Relaxed surfaces of Ca4IP2 (R-3m)

Miller indices refer to the conventional cell with roughly a = 4.2 Å, c = 42.5 Å. A slab's termination, or an adsorbate's site, needn't be the most stable one. Unless it was free, the lattice is the bulk crystal's, which may come from another functional.

A (0001) slab (4 Ca, 1 I and 2 P atoms), relaxed in r2SCAN+rVV10:
7
Lattice="4.2434 0 0 -2.1217 3.6749 0 0 0 25.2989" pbc="T T F"
Ca 0 0 7.522
P 0 2.45 8.931
Ca 2.122 1.225 10.368
I 0 0 12.649
Ca 0 2.45 14.931
P 2.122 1.225 16.368
Ca 0 0 17.777

A (10-17) slab (16 Ca, 4 I and 8 P atoms), relaxed in r2SCAN+rVV10:
28
Lattice="4.2434 0 0 -2.1217 16.6714 0 0 0 25.4909" pbc="T T F"
I 2.122 5.333 7.848
P 2.122 0.851 7.897
Ca 2.122 15.773 7.857
Ca 0 7.935 8.017
Ca 0 2.706 8.17
P 2.122 9.692 8.201
Ca 0 11.532 8.551
Ca 2.122 0.965 10.73
P 0 2.822 10.996
Ca 2.122 9.778 11.035
I 0 7.201 11.175
Ca 2.122 4.656 11.273
P 0 11.608 11.381
Ca 2.122 13.461 11.653
Ca 0 2.87 13.838
P 2.122 4.723 14.11
Ca 0 11.676 14.218
I 2.122 9.13 14.316
Ca 0 6.553 14.456
P 2.122 13.51 14.495
Ca 0 15.366 14.761
Ca 2.122 4.799 16.94
P 0 6.639 17.29
Ca 2.122 13.626 17.321
Ca 2.122 8.396 17.474
Ca 0 0.558 17.634
I 0 10.999 17.643
P 0 15.481 17.593

A (1 0 -1 10) slab (16 Ca, 4 I and 8 P atoms), relaxed in r2SCAN+rVV10:
28
Lattice="4.2434 0 0 0 18.8272 0 0 0 24.5094" pbc="T T F"
P 2.122 6.468 7.56
Ca 0 4.664 7.655
Ca 0 8.28 7.651
I 2.122 2.105 7.831
Ca 0 18.259 8.548
P 2.122 16.411 8.594
Ca 0 14.632 8.834
Ca 2.122 7.064 10.363
P 0 8.938 10.365
Ca 2.122 10.875 10.43
I 0 4.479 10.858
P 0 0.081 11.296
Ca 2.122 1.912 11.305
Ca 2.122 16.981 11.379
Ca 0 13.2 13.13
Ca 0 9.441 13.205
P 2.122 11.272 13.214
I 2.122 6.875 13.651
Ca 0 0.478 14.079
P 2.122 2.415 14.144
Ca 0 4.289 14.146
Ca 2.122 15.549 15.675
P 0 13.769 15.915
Ca 2.122 11.922 15.961
I 0 9.248 16.678
Ca 2.122 3.073 16.858
P 0 4.885 16.95
Ca 2.122 6.689 16.855

A (12-32) slab (32 Ca, 8 I and 16 P atoms), relaxed in r2SCAN+rVV10:
56
Lattice="11.227 0 0 -4.8116 14.3271 0 0 0 28.1591" pbc="T T F"
Ca -1.438 8.764 7.995
P 0.918 9.965 8.364
Ca 3.064 11.539 8.919
I 5.542 13.895 9.079
Ca 5.882 8.477 9.634
P -3.138 10.064 9.618
Ca 1.597 1.883 9.844
P 3.883 3.278 10.211
Ca -0.7 11.437 10.151
I 1.596 13.802 10.544
Ca 1.688 8.635 10.686
Ca 6.073 4.744 10.872
P 4.091 10.097 11.026
Ca 8.899 1.599 11.224
Ca 6.484 11.575 11.415
P -0.085 3.107 11.574
I -2.389 13.765 11.889
Ca -2.383 8.654 12.018
Ca 2.317 4.558 12.135
Ca 4.741 1.745 12.361
P 0.055 10.06 12.478
P 7.194 3.103 12.879
Ca 2.439 11.49 12.938
Ca 9.592 4.584 13.386
Ca 4.872 8.621 13.374
I 4.826 13.713 13.433
P 7.23 10.141 13.759
Ca 0.77 1.682 13.857
Ca -1.572 11.478 14.302
P 3.195 3.019 14.401
I 0.788 13.774 14.726
Ca 5.553 4.539 14.785
Ca 0.833 8.576 14.773
Ca 7.986 1.67 15.221
P 3.231 10.057 15.28
P -0.857 3.1 15.681
Ca 5.684 11.415 15.798
Ca 8.108 8.602 16.024
Ca 1.581 4.506 16.141
I -3.225 13.722 16.27
P -0.717 10.053 16.585
Ca 3.941 1.585 16.744
Ca 1.526 11.561 16.935
P 6.334 3.063 17.133
Ca 4.353 8.416 17.287
Ca 8.738 4.525 17.473
I 4.018 13.685 17.615
P 6.542 9.882 17.948
Ca -0.102 1.723 18.008
Ca -2.399 11.277 18.315
P 2.337 3.096 18.541
Ca 4.543 4.683 18.525
I 0.072 13.592 19.08
Ca 7.361 1.621 19.24
P 9.508 3.195 19.795
Ca 0.636 4.396 20.164

A (10-14) slab (16 Ca, 4 I and 8 P atoms), relaxed in r2SCAN+rVV10:
28
Lattice="4.2434 0 0 0 15.1135 0 0 0 29.0696" pbc="T T F"
Ca 0 5.415 8.196
P 2.122 7.096 8.372
Ca 0 8.875 9.018
I 2.122 11.456 9.163
Ca 0 13.952 9.856
P 2.122 0.518 10.337
Ca 0 2.295 10.997
Ca 2.122 6.628 11.211
P 0 8.422 11.794
Ca 2.122 10.16 12.45
I 0 12.669 12.822
Ca 2.122 0.132 13.141
P 0 1.872 13.821
Ca 2.122 3.633 14.476
Ca 0 7.906 14.594
P 2.122 9.667 15.249
Ca 0 11.407 15.929
I 2.122 13.984 16.247
Ca 0 1.379 16.62
P 2.122 3.117 17.276
Ca 0 4.911 17.858
Ca 2.122 9.244 18.072
P 0 11.021 18.733
Ca 2.122 12.701 19.214
I 0 0.083 19.907
Ca 2.122 2.664 20.052
P 0 4.443 20.698
Ca 2.122 6.124 20.873

A (11-29) slab (24 Ca, 6 I and 12 P atoms), relaxed in r2SCAN+rVV10:
42
Lattice="7.3498 0 0 -1.225 15.65 0 0 0 26.7266" pbc="T T F"
Ca 1.516 12.517 7.722
P 3.687 13.945 8.193
I 2.495 9.621 8.361
Ca 6.437 3.737 8.667
P 1.272 5.233 8.951
Ca 5.902 15.226 9.068
Ca 4.824 11.705 9.467
Ca 3.476 6.659 9.614
P -0.016 12.981 9.951
Ca 2.422 3.175 10.395
I 6.052 8.747 10.373
Ca 2.437 14.316 10.678
P 4.896 4.529 10.828
Ca 1.214 10.769 11.313
Ca 0.019 5.856 11.378
P 3.645 12.113 11.993
Ca 6.187 2.365 12.251
I 2.433 7.89 12.412
Ca 6.121 13.39 12.557
P 1.228 3.714 12.904
Ca 4.888 9.936 13.285
Ca 3.687 4.968 13.442
P -0.003 11.19 13.823
Ca 2.454 1.514 14.17
I 6.142 7.015 14.314
Ca 2.388 12.539 14.476
P 4.929 2.791 14.734
Ca 1.206 9.048 15.349
Ca 0.011 4.136 15.414
P 3.679 10.376 15.898
Ca 6.138 0.588 16.049
Ca 6.153 11.729 16.332
I 2.523 6.158 16.353
P 1.241 1.923 16.776
Ca 5.099 8.245 17.113
Ca 3.751 3.2 17.26
Ca 1.448 15.328 17.659
P -0.047 9.671 17.776
Ca 2.138 11.168 18.06
I 6.079 5.284 18.366
P 4.888 0.959 18.533
Ca 7.059 2.387 19.004

A (1 0 -1 10) slab (32 Ca, 8 I and 16 P atoms), relaxed in r2SCAN+rVV10:
56
Lattice="8.4868 0 0 0 18.8272 0 0 0 26.1827" pbc="T T F"
I 0 18.425 7.276
P 4.243 14.357 8.072
Ca 1.977 16.064 8.067
Ca 6.51 16.064 8.067
P 0 14.084 8.315
Ca 2.232 12.507 8.48
Ca 6.255 12.507 8.48
P 2.121 6.767 9.845
P 6.365 6.767 9.845
Ca 0 5 9.861
Ca 4.243 5.012 9.865
Ca 0 8.605 9.872
Ca 4.243 8.641 9.939
I 2.149 2.447 10.078
I 6.338 2.447 10.078
Ca 0 18.734 10.614
P 2.129 16.861 10.766
P 6.358 16.861 10.766
Ca 4.243 18.742 10.815
Ca 4.243 14.997 10.86
Ca 0 14.97 11.003
P 0 9.17 12.627
Ca 2.159 11.006 12.631
Ca 6.328 11.006 12.631
Ca 2.114 7.281 12.655
Ca 6.373 7.281 12.655
P 4.243 9.118 12.743
I 0 4.778 13.085
I 4.243 4.786 13.097
P 0 0.446 13.44
Ca 2.129 2.283 13.527
Ca 6.358 2.283 13.527
P 4.243 0.394 13.556
Ca 2.085 17.385 13.552
Ca 6.402 17.385 13.552
Ca 4.243 13.421 15.18
Ca 0 13.394 15.323
Ca 0 9.649 15.368
P 2.114 11.531 15.417
P 6.373 11.531 15.417
Ca 4.243 9.657 15.569
I 2.094 7.117 16.105
I 6.392 7.117 16.105
Ca 0 0.924 16.244
Ca 4.243 0.959 16.311
P 2.122 2.797 16.338
P 6.365 2.797 16.338
Ca 0 4.552 16.318
Ca 4.243 4.564 16.322
Ca 2.012 15.885 17.702
Ca 6.475 15.885 17.702
P 4.243 14.307 17.868
Ca 2.267 12.327 18.116
Ca 6.22 12.327 18.116
P 0 14.034 18.11
I 4.243 9.966 18.906

A (31-45) slab (44 Ca, 11 I and 22 P atoms), relaxed in r2SCAN+rVV10:
77
Lattice="14.5056 0 0 1.862 15.1861 0 0 0 27.9769" pbc="T T F"
Ca 9.936 10.356 8.02
P 11.172 7.994 8.226
I 14.471 3.03 8.782
Ca 12.46 5.708 8.778
P 11.679 12.126 9.144
Ca 10.398 14.511 9.176
Ca 2.072 0.413 9.418
Ca 12.962 9.621 9.653
P 5.134 13.191 9.736
I 15.123 7.085 9.847
P 10.432 1.028 10.122
Ca 9.159 3.421 10.296
Ca 6.498 10.942 10.385
Ca 2.472 4.431 10.455
Ca 13.545 13.675 10.59
Ca 10.004 7.655 10.733
P 3.738 2.037 10.797
I 15.666 11.107 10.835
P 11.202 5.071 11.155
Ca 6.841 14.733 11.323
Ca 3.128 8.508 11.424
Ca 12.424 2.527 11.518
P 4.284 6.064 11.738
Ca 10.587 11.631 11.756
I 16.282 15.172 11.847
P 11.872 9.14 12.241
Ca 3.876 12.65 12.164
Ca 5.571 3.588 12.253
Ca 13.043 6.642 12.691
P 5.053 10.093 12.674
Ca 9.404 0.553 12.766
I 0.531 4.064 13.033
Ca 6.227 7.526 13.148
P 12.503 13.225 13.152
Ca 2.635 1.518 13.347
Ca 13.739 10.736 13.627
Ca 10.078 4.621 13.762
P 5.646 14.17 13.858
I 1.241 8.148 13.988
P 11.342 2.126 14.119
Ca 6.91 11.675 14.215
Ca 3.25 5.56 14.35
Ca 14.354 14.778 14.63
P 4.485 3.07 14.825
Ca 10.761 8.769 14.829
I 1.952 12.232 14.944
Ca 5.723 0.557 15.211
P 11.935 6.203 15.303
Ca 3.945 9.654 15.286
P 5.116 7.156 15.736
Ca 11.417 12.708 15.724
Ca 13.112 3.646 15.813
I 0.707 1.124 16.13
Ca 6.402 4.665 16.221
P 12.704 10.232 16.239
Ca 4.564 13.769 16.458
Ca 13.861 7.788 16.553
Ca 10.147 1.563 16.654
P 5.786 11.225 16.822
I 1.323 5.189 17.142
Ca 6.985 8.641 17.244
P 13.25 14.259 17.18
Ca 3.444 2.62 17.387
Ca 14.517 11.865 17.521
Ca 10.491 5.353 17.592
Ca 7.829 12.874 17.681
P 4.694 0.081 17.855
I 1.866 9.211 18.13
P 11.854 3.104 18.241
Ca 4.027 6.675 18.324
Ca 13.055 0.697 18.559
Ca 6.591 1.785 18.8
P 5.31 4.169 18.833
Ca 4.528 10.587 19.199
I 2.517 13.266 19.195
P 5.816 8.302 19.751
Ca 7.052 5.939 19.957

A (31-42) slab (44 Ca, 11 I and 22 P atoms), relaxed in r2SCAN+rVV10 with the first 32 atoms held:
77
Lattice="14.5056 0 0 -2.4827 15.0971 0 0 0 27.7672" pbc="T T F"
Ca 8.199 7.312 11.582
Ca 9.974 14.164 11.786
Ca 1.428 6.198 11.908
Ca 3.204 13.05 12.112
P 10.024 5.227 12.193
I -1.862 12.217 12.356
P 3.24 4.111 12.52
Ca 7.578 11.384 12.6
Ca 11.836 3.139 12.804
Ca 0.807 10.271 12.927
Ca 5.066 2.026 13.131
P 9.403 9.299 13.211
I 0 1.193 13.375
P 2.62 8.183 13.538
Ca 9.44 0.36 13.619
Ca 11.216 7.212 13.823
Ca 0.187 14.343 13.945
Ca 4.445 6.098 14.149
P 8.782 13.371 14.229
I -0.621 5.265 14.393
Ca 8.819 4.432 14.637
P 1.999 12.256 14.556
Ca 10.595 11.284 14.841
Ca 2.049 3.319 14.963
P 10.645 2.347 15.247
Ca 3.824 10.171 15.167
I -1.241 9.338 15.411
P 3.861 1.231 15.574
Ca 8.199 8.505 15.655
Ca 12.457 0.259 15.859
Ca 1.428 7.391 15.981
Ca 3.204 14.243 16.185
Ca 8.214 5.9 7.887
P 10.026 3.953 8.2
I -1.609 10.97 8.266
Ca 11.881 2.123 8.908
Ca 0.866 9.123 9.047
Ca 7.458 10.04 8.981
P 9.318 8.081 9.092
I 0.02 0.133 9.239
P 2.619 7.066 9.518
Ca 11.193 5.991 9.735
Ca 0.138 13.107 9.976
P 8.666 12.191 10.119
Ca 6.736 14.079 10.119
I -0.603 4.097 10.321
Ca 4.536 5.332 10.279
P 1.988 11.133 10.509
Ca 8.784 3.286 10.597
Ca 10.626 10.13 10.596
Ca 1.983 2.031 11.023
Ca 3.788 9.047 11.085
P 10.604 1.127 11.159
I -1.283 8.117 11.33
P 3.811 0.055 11.485
P 10.044 6.359 16.274
P 3.269 5.333 16.622
I -1.818 13.366 16.638
Ca 11.905 4.394 16.723
Ca 7.583 12.471 16.659
Ca 0.879 11.468 17.006
Ca 5.111 3.179 17.172
Ca 9.239 1.165 17.427
P 9.543 10.419 17.365
I -0.036 2.372 17.486
Ca 4.66 7.503 17.626
Ca 11.244 8.288 17.691
P 2.678 9.364 17.659
Ca 2.704 0.489 18.031
P 8.67 14.529 18.224
I -0.709 6.382 18.587
Ca 10.384 12.596 18.738
P 2.042 13.449 18.685
Ca 3.95 11.51 18.751
Ca 2.025 4.336 18.872
P 3.861 2.505 19.584
Ca 5.695 0.557 19.83

A (1 0 -1 34) slab (36 Ca, 9 I and 18 P atoms), relaxed in r2SCAN+rVV10 with the first 30 atoms held:
63
Lattice="4.2434 0 0 0 44.0346 0 0 0 28.3215" pbc="T T F"
Ca 0 5.377 11.797
Ca 2.122 35.181 11.751
P 0 10.473 12.046
Ca 0 15.572 12.283
I 0 0 12.371
Ca 0 28.463 12.459
P 0 33.562 12.696
Ca 0 38.657 12.945
Ca 2.122 8.853 12.991
P 2.122 13.948 13.239
Ca 2.122 19.048 13.476
I 2.122 3.476 13.564
Ca 2.122 31.938 13.652
P 2.122 37.038 13.889
Ca 2.122 42.133 14.138
Ca 0 12.329 14.184
P 0 17.424 14.433
Ca 0 22.524 14.669
I 0 6.952 14.757
Ca 0 35.414 14.846
P 0 40.514 15.082
Ca 0 1.574 15.331
Ca 2.122 15.805 15.377
P 2.122 20.9 15.626
Ca 2.122 25.999 15.862
I 2.122 10.427 15.951
Ca 2.122 38.89 16.039
P 2.122 43.989 16.275
Ca 2.122 5.05 16.524
Ca 0 19.281 16.57
Ca 0 1.477 7.652
I 0 29.685 7.82
P 2.122 43.97 8.544
Ca 2.122 5.094 8.731
I 2.122 33.52 9.039
Ca 2.122 28.128 9.47
Ca 0 42.408 9.516
P 0 3.493 9.657
Ca 0 8.625 9.9
I 0 37.163 10.275
Ca 0 31.675 10.397
Ca 2.122 1.842 10.639
P 0 26.385 10.582
P 2.122 7.001 10.829
Ca 2.122 12.094 11.094
I 2.122 40.668 11.212
Ca 2.122 24.943 11.398
P 2.122 30.017 11.665
P 0 24.338 16.93
Ca 0 29.374 16.92
I 0 13.979 17.243
Ca 0 42.357 17.188
P 0 3.432 17.502
Ca 0 8.545 17.685
Ca 2.122 22.727 17.774
P 2.122 27.888 17.993
Ca 2.122 1.803 18.409
P 2.122 6.925 18.648
Ca 2.122 11.936 18.807
Ca 0 26.35 18.89
Ca 0 5.331 19.619
P 0 10.458 19.792
Ca 2.122 8.859 20.707

A (31-48) slab (44 Ca, 11 I and 22 P atoms), relaxed in r2SCAN+rVV10:
77
Lattice="15.2998 0 0 -5.8846 14.5532 0 0 0 27.1186" pbc="T T F"
Ca -3.145 7.847 8.045
P -1.001 9.428 8.107
I 3.477 13.424 8.398
Ca 1.07 11.084 8.551
Ca 11.7 1.342 8.886
P 10.135 9.422 9.021
P 13.934 2.874 9.123
Ca 7.852 7.95 9.149
Ca -2.859 11.081 9.417
I -0.64 13.602 9.454
Ca 0.667 4.526 9.75
Ca 7.659 1.254 9.939
P 5.96 9.726 9.952
Ca 3.679 8.197 10.149
P 9.87 2.848 10.183
Ca 8.359 11.248 10.31
I -4.686 13.691 10.41
Ca 12.181 4.43 10.648
Ca -0.481 8.51 10.701
Ca 3.519 1.454 10.878
P 1.871 10.12 11.009
P 5.8 2.925 11.105
Ca 4.252 11.616 11.24
I 6.517 13.913 11.411
Ca 8.093 4.542 11.53
Ca -0.691 1.755 11.601
Ca 10.725 8.663 11.713
P 1.701 3.235 12.022
P -2.253 10.271 12.072
Ca 4.091 4.766 12.388
Ca 0.064 11.804 12.424
Ca 6.554 8.927 12.643
I 2.38 14.112 12.634
Ca 10.509 1.957 12.795
P 8.907 10.472 12.951
P 12.882 3.417 13.216
Ca -4.07 12.025 13.335
Ca -0.1 4.984 13.458
I -1.765 14.363 13.559
Ca 2.454 9.188 13.66
Ca 6.424 2.148 13.784
P 4.772 10.756 13.903
P 8.746 3.7 14.168
Ca 7.144 12.216 14.324
I -0.026 0.061 14.485
Ca 11.1 5.245 14.476
Ca 2.29 2.369 14.695
Ca -1.737 9.407 14.731
P 4.607 3.901 15.047
P 0.653 10.937 15.096
Ca 6.929 5.51 15.406
Ca 3.045 12.417 15.517
Ca 9.561 9.63 15.589
I 11.136 0.259 15.708
Ca 13.402 2.556 15.879
P -3.446 11.247 16.014
P 0.482 4.053 16.11
Ca -1.165 12.718 16.241
Ca 2.834 5.663 16.417
Ca 5.473 9.743 16.471
I 7.04 0.481 16.709
Ca 9.294 2.925 16.808
P 7.783 11.325 16.936
Ca -1.325 5.976 16.97
P 11.694 4.446 17.166
Ca 9.995 12.919 17.18
Ca 1.687 9.647 17.369
I 2.994 0.571 17.664
Ca 5.213 3.091 17.701
Ca 9.802 6.223 17.969
P 3.72 11.299 17.995
P 7.519 4.75 18.097
Ca 5.954 12.831 18.233
Ca 1.284 3.089 18.568
I 14.176 0.749 18.721
P 3.355 4.745 19.012
Ca 5.499 6.326 19.074

A (21-31) slab (32 Ca, 8 I and 16 P atoms), relaxed in r2SCAN+rVV10:
56
Lattice="11.227 0 0 2.4058 14.3047 0 0 0 27.1816" pbc="T T F"
Ca 6.724 8.972 7.966
P 8.96 10.44 8.09
Ca 11.127 11.954 8.588
I 13.573 14.276 8.592
Ca 2.361 2.317 9.193
P 4.879 10.402 9.375
P 4.635 3.765 9.465
Ca 2.685 8.828 9.604
Ca 7.3 11.907 9.793
Ca 6.797 5.284 10.06
I 9.614 14.293 10.079
Ca 9.647 9.133 10.451
Ca 9.663 2.112 10.607
P 0.676 3.642 10.841
P 12.116 10.576 10.774
Ca 3.3 12.068 11.052
Ca 3.056 5.132 11.326
I 3.213 0.023 11.392
Ca 5.501 2.371 11.722
Ca 5.725 9.198 11.845
P 7.958 3.754 12.138
P 8.105 10.697 12.231
Ca 10.364 5.221 12.546
Ca 10.488 12.126 12.585
I 10.445 0.066 12.948
Ca 1.545 2.395 13.235
Ca 1.695 9.327 13.228
P 4.064 10.829 13.498
P 3.955 3.791 13.683
Ca 6.475 12.225 13.946
Ca 6.325 5.292 13.954
I 6.395 0.248 14.234
Ca 8.759 2.494 14.597
Ca 8.882 9.398 14.635
P 11.141 3.922 14.951
P 11.288 10.865 15.043
Ca 2.294 5.422 15.337
Ca 2.518 12.248 15.459
I 2.4 0.292 15.789
Ca 4.964 9.487 15.855
Ca 4.719 2.551 16.13
P 7.343 10.977 16.341
P 7.13 4.044 16.407
Ca 9.583 12.507 16.575
Ca 9.6 5.487 16.73
I 9.633 0.327 17.103
Ca 12.449 9.335 17.122
Ca 0.72 2.712 17.389
Ca 5.335 5.792 17.578
P 3.384 10.854 17.716
P 3.14 4.217 17.807
Ca 5.658 12.302 17.989
I 5.674 0.343 18.59
Ca 8.119 2.666 18.593
P 10.286 4.179 19.092
Ca 1.295 5.648 19.216

A (21-34) slab (32 Ca, 8 I and 16 P atoms), relaxed in r2SCAN+rVV10:
56
Lattice="11.227 0 0 -1.6039 14.4166 0 0 0 26.0968" pbc="T T F"
Ca 3.605 8.457 7.949
P 5.808 9.97 7.914
I -0.846 13.903 8.079
Ca 7.935 11.584 8.284
Ca 3.162 1.896 8.492
P 5.433 3.379 8.646
Ca 7.563 4.938 9.185
P 1.715 10.017 9.179
Ca -0.595 8.554 9.485
Ca 4.123 11.578 9.465
I 6.396 14.037 9.543
Ca 10.458 1.777 9.909
P 1.46 3.352 10.009
Ca 3.844 4.879 10.384
Ca 6.542 8.904 10.397
P 8.946 10.459 10.593
Ca 0.151 11.881 10.695
I 2.423 14.178 10.848
Ca 6.277 2.126 11.004
P 8.731 3.516 11.3
Ca -0.114 5.048 11.585
Ca 2.537 9.105 11.759
P 4.928 10.621 12.006
Ca 7.289 12.116 12.242
I -1.57 14.367 12.412
Ca 2.314 2.305 12.508
P 4.727 3.714 12.837
Ca 7.1 5.218 12.971
Ca 9.741 9.377 13.126
P 0.886 10.881 13.26
Ca 3.299 12.29 13.589
I 7.183 0.228 13.684
Ca 9.552 2.479 13.855
P 0.686 3.974 14.091
Ca 3.077 5.49 14.338
Ca 5.727 9.547 14.512
P 8.109 11.079 14.796
Ca -0.664 12.469 15.093
I 3.191 0.417 15.249
Ca 5.462 2.714 15.402
P 7.894 4.136 15.504
Ca 10.299 5.691 15.7
Ca 1.769 9.716 15.713
P 4.153 11.243 16.088
Ca 6.382 12.818 16.188
I 10.445 0.558 16.554
Ca 1.49 3.017 16.632
Ca 6.208 6.041 16.612
P 3.899 4.578 16.918
Ca 9.277 9.657 16.912
P 0.181 11.216 17.451
Ca 2.452 12.699 17.605
Ca 8.905 3.011 17.813
I 6.459 0.692 18.018
Ca 2.009 6.138 18.148
P -0.194 4.626 18.183

A (11-26) slab (48 Ca, 12 I and 24 P atoms), relaxed in r2SCAN+rVV10:
84
Lattice="14.6996 0 0 2.4499 14.9136 0 0 0 27.2241" pbc="T T F"
I 0.224 0.051 7.459
Ca 2.55 2.051 8.325
Ca 10.051 2.322 8.303
Ca 13.834 9.027 8.434
Ca 6.435 9.112 8.431
P 8.653 10.602 8.543
P 15.952 10.627 8.518
P 4.807 3.56 8.587
P 12.229 3.765 8.667
Ca 3.438 12.18 8.933
Ca 10.907 11.951 9.068
I 13.257 14.292 9.221
Ca 7 5.006 9.274
Ca 14.504 5.054 9.367
I 6.176 14.257 9.527
Ca 13.462 1.609 10.005
Ca 6.001 1.628 10.173
Ca 9.746 8.691 10.239
Ca 2.449 8.781 10.193
P 8.516 2.953 10.487
P 12.274 10.044 10.495
P 4.903 10.208 10.454
P 1.196 2.958 10.573
Ca 7.393 11.533 10.883
Ca 14.724 11.514 10.861
Ca 3.632 4.339 10.994
Ca 11.003 4.323 11.1
I 9.794 13.708 11.535
I 2.4 13.723 11.563
Ca 9.778 0.94 12.128
Ca 2.447 0.95 12.188
Ca 13.584 8.132 12.204
Ca 6.15 8.229 12.196
P 12.224 2.238 12.587
P 4.869 2.358 12.644
P 15.956 9.618 12.62
P 8.586 9.6 12.656
Ca 14.634 3.64 13.027
Ca 7.331 3.716 13.016
Ca 11.068 10.879 12.973
Ca 3.706 10.97 12.962
I 13.452 13.088 13.559
I 6.148 13.117 13.665
Ca 9.818 7.575 14.208
Ca 2.515 7.651 14.197
Ca 13.443 0.321 14.262
Ca 6.081 0.412 14.251
P 1.194 1.673 14.604
P 8.563 1.692 14.568
P 12.281 8.933 14.58
P 4.926 9.053 14.637
Ca 10.999 3.062 15.028
Ca 3.565 3.159 15.02
Ca 14.703 10.341 15.036
Ca 7.372 10.352 15.096
I 2.5 12.482 15.661
I 9.805 12.497 15.689
Ca 6.147 6.969 16.124
Ca 13.518 6.953 16.23
Ca 12.207 14.672 16.341
Ca 4.875 14.691 16.363
P 4.875 1.248 16.729
P 8.634 8.338 16.738
P 15.954 8.334 16.651
P 12.247 1.083 16.77
Ca 14.7 2.511 17.032
Ca 7.404 2.601 16.985
Ca 11.148 9.664 17.051
Ca 3.687 9.682 17.219
I 13.423 11.948 17.697
Ca 2.646 6.237 17.857
Ca 10.15 6.286 17.95
I 6.342 11.913 18.003
Ca 8.693 14.254 18.156
Ca 16.161 14.025 18.291
P 4.921 7.526 18.557
P 12.343 7.732 18.637
P 1.198 0.665 18.706
P 8.496 0.689 18.681
Ca 10.715 2.179 18.794
Ca 3.315 2.264 18.79
Ca 7.098 8.969 18.922
Ca 14.6 9.24 18.899
I 2.226 11.241 19.765

A (21-31) slab (64 Ca, 16 I and 32 P atoms), relaxed in r2SCAN+rVV10:
112
Lattice="14.5056 0 0 -3.7241 22.1431 0 0 0 26.126" pbc="T T F"
I -3.494 22.041 7.423
Ca 1.056 8.995 7.953
Ca -0.923 20.262 8.027
Ca 5.604 20.826 8.03
P 7.463 18.914 8.148
Ca 7.432 9.843 8.162
P 2.822 7.071 8.322
P 9.28 7.902 8.25
P 0.895 18.232 8.331
Ca 11.114 5.976 8.726
Ca 9.352 17.077 8.711
I 13.737 4.023 8.797
I 11.98 14.994 8.773
Ca 4.591 5.172 9.048
Ca 2.773 16.439 9.005
P 10.342 0.815 9.432
Ca 1.835 1.873 9.357
P 1.811 11.056 9.53
P 8.588 11.92 9.519
Ca 0.044 13.161 9.468
Ca 8.494 2.835 9.653
Ca 6.735 13.943 9.656
Ca 8.696 20.934 9.692
P 0.096 22.134 9.711
I -1.283 8.043 10.037
Ca 10.428 9.792 9.961
Ca 3.772 8.92 10.183
I -3.1 18.987 10.234
Ca 1.912 20.014 10.22
Ca 1.34 6.002 10.496
Ca -0.453 17.131 10.537
Ca 8.112 6.957 10.624
Ca 6.368 18.045 10.563
P 9.976 4.807 10.935
P 8.226 15.897 10.936
P 3.085 3.844 10.976
P 1.383 14.992 10.981
Ca 11.809 2.656 11.139
Ca 10.021 13.748 11.212
Ca 3.183 12.81 11.332
Ca 4.95 1.775 11.507
I -0.077 0.787 11.671
I -1.901 11.847 11.66
Ca 5.756 21.919 11.924
Ca 0.764 9.986 11.975
Ca 7.55 10.921 11.993
Ca -1.096 21.048 12.054
P 7.684 19.879 12.254
P 9.422 8.787 12.407
P 2.484 7.827 12.457
P 0.679 18.904 12.527
Ca 11.187 6.627 12.749
Ca 9.468 17.763 12.727
Ca 4.329 5.721 12.772
Ca 2.597 16.877 12.799
I -0.668 4.818 13.044
I -2.435 15.803 13.082
Ca 8.806 3.744 13.327
Ca 1.934 2.858 13.399
Ca 0.216 13.994 13.377
Ca 7.073 14.9 13.354
P 10.723 1.717 13.599
P 1.98 11.834 13.719
P 8.919 12.794 13.669
P 3.718 0.742 13.872
Ca 3.852 9.7 14.133
Ca 8.774 21.716 14.072
Ca 10.638 10.635 14.151
Ca 1.922 20.845 14.202
I -1.203 8.774 14.466
I -3.027 19.834 14.455
Ca 6.452 18.846 14.619
Ca 8.22 7.811 14.794
Ca 1.381 6.873 14.914
Ca -0.407 17.965 14.987
P 10.019 5.629 15.145
P 8.317 16.777 15.15
P 3.176 4.724 15.19
P 1.426 15.814 15.191
Ca 3.29 13.664 15.502
Ca 5.034 2.576 15.563
Ca 11.855 3.49 15.589
Ca 10.062 14.619 15.63
Ca 9.49 0.607 15.906
I -0.003 1.634 15.892
Ca 7.631 11.701 15.943
I -1.821 12.579 16.089
Ca 0.974 10.83 16.165
P 7.582 20.63 16.415
Ca -1.018 21.831 16.434
Ca 4.667 6.678 16.47
Ca 2.908 17.786 16.473
P 2.814 8.701 16.607
P 9.591 9.565 16.597
Ca 11.358 7.46 16.658
P 1.06 19.806 16.694
Ca 9.567 18.748 16.769
Ca 8.629 4.182 17.121
Ca 6.811 15.449 17.078
I -2.335 16.598 17.33
Ca 2.05 3.545 17.415
I -0.578 5.627 17.353
Ca 0.288 14.645 17.401
P 10.507 2.389 17.795
P 8.58 13.55 17.804
P 2.123 12.719 17.876
P 3.939 1.707 17.978
Ca 3.97 10.778 17.964
Ca 12.325 0.359 18.099
Ca 2.074 21.939 18.096
Ca 10.347 11.626 18.173
I -3.334 20.723 18.703
